Relaxed structures from a DFT study of gaseous Al(iBu)3; name: triisobutylaluminium (TIBA)

They can include metastable forms and fragments. An ion may have rearranged or come apart. Learned potentials proposed many of the starting structures.

The neutral form of Al(iBu)3 (1 Al, 12 C and 27 H atoms, singlet), relaxed in ωB97X-D3(BJ):
40
pbc="F F F"
Al -0.499 -0.339 0.738
C -3.094 2.967 -0.321
C -1.824 2.189 0.041
C -0.721 2.449 -0.99
C -2.085 0.679 0.187
H -2.903 4.051 -0.391
H -3.884 2.809 0.431
H -3.489 2.63 -1.295
H -1.464 2.572 1.014
H -0.507 3.524 -1.103
H 0.228 1.958 -0.707
H -1.015 2.06 -1.98
H -2.887 0.512 0.934
H -2.491 0.282 -0.763
C 0.013 -1.485 -2.299
C -0.733 -2.41 -1.332
C -0.596 -3.872 -1.769
C -0.254 -2.184 0.114
H -0.137 -0.42 -2.044
H -0.323 -1.619 -3.339
H 1.098 -1.685 -2.268
H -1.806 -2.145 -1.384
H -1.154 -4.542 -1.096
H 0.463 -4.183 -1.747
H -0.972 -4.029 -2.794
H -0.803 -2.863 0.797
H 0.807 -2.487 0.201
C 3.187 0.565 2.83
C 2.228 -0.003 1.778
C 2.687 0.378 0.367
C 0.773 0.442 2.014
H 4.221 0.214 2.672
H 2.881 0.272 3.847
H 3.195 1.668 2.789
H 2.266 -1.106 1.852
H 2.052 -0.086 -0.409
H 3.723 0.057 0.171
H 2.642 1.471 0.226
H 0.46 0.161 3.039
H 0.718 1.547 1.99

The cation of Al(iBu)3 (1 Al, 12 C and 27 H atoms, charge +1, doublet), relaxed in ωB97X-D3(BJ):
40
pbc="F F F"
Al 0.169 -0.24 -0.118
C 0.548 -0.195 2.731
C -0.445 0.911 2.35
C -1.428 1.189 3.489
C -1.169 0.534 1.038
H 0.034 -1.158 2.883
H 1.104 0.037 3.651
H 1.333 -0.357 1.955
H 0.132 1.837 2.17
H -2.136 1.985 3.214
H -0.9 1.504 4.404
H -2.012 0.285 3.728
H -1.718 1.386 0.608
H -1.922 -0.251 1.242
C -0.521 -3.389 0.37
C -0.143 -2.897 -1.029
C -1.371 -2.383 -1.786
C 0.943 -1.804 -0.959
H -0.976 -2.58 0.974
H 0.358 -3.762 0.919
H -1.261 -4.201 0.324
H 0.271 -3.752 -1.591
H -1.108 -2.025 -2.794
H -2.14 -3.161 -1.894
H -1.858 -1.545 -1.243
H 1.306 -1.538 -1.966
H 1.824 -2.141 -0.385
C 1.613 3.293 -2.037
C 0.74 2.205 -1.357
C -0.027 1.395 -2.411
C 1.663 1.361 -0.523
H 2.33 2.84 -2.739
H 2.169 3.883 -1.295
H 0.955 3.974 -2.598
H 0.02 2.712 -0.695
H -0.624 2.06 -3.051
H 0.651 0.813 -3.053
H -0.774 0.695 -1.973
H 2.441 0.783 -1.041
H 1.925 1.698 0.49

The anion of Al(iBu)3 (1 Al, 12 C and 27 H atoms, charge -1, doublet), relaxed in ωB97X-D3(BJ):
40
pbc="F F F"
Al -0.24 -0.441 0.964
C -1.438 2.774 -1.84
C -0.578 1.684 -1.181
C 0.002 0.755 -2.253
C -1.338 0.899 -0.098
H -1.827 3.477 -1.085
H -0.871 3.357 -2.59
H -2.308 2.321 -2.35
H 0.276 2.193 -0.697
H 0.673 0.004 -1.81
H -0.806 0.209 -2.771
H 0.571 1.317 -3.016
H -2.195 0.376 -0.571
H -1.796 1.621 0.606
C -0.943 -3.881 -1.754
C -1.256 -2.65 -0.888
C -2.493 -2.914 -0.025
C -0.063 -2.201 -0.032
H -0.684 -4.744 -1.115
H -1.801 -4.174 -2.388
H -0.081 -3.688 -2.415
H -1.511 -1.825 -1.579
H -2.296 -3.731 0.692
H -2.758 -2.023 0.567
H -3.368 -3.202 -0.637
H 0.83 -2.101 -0.684
H 0.191 -3.011 0.682
C 1.149 2.54 2.182
C 1.901 1.228 2.432
C 3.394 1.512 2.657
C 1.647 0.211 1.311
H 0.068 2.358 2.078
H 1.301 3.263 3.003
H 1.499 3.014 1.247
H 1.499 0.799 3.37
H 3.943 0.581 2.879
H 3.844 1.953 1.748
H 3.563 2.216 3.493
H 2.048 0.624 0.359
H 2.25 -0.698 1.509
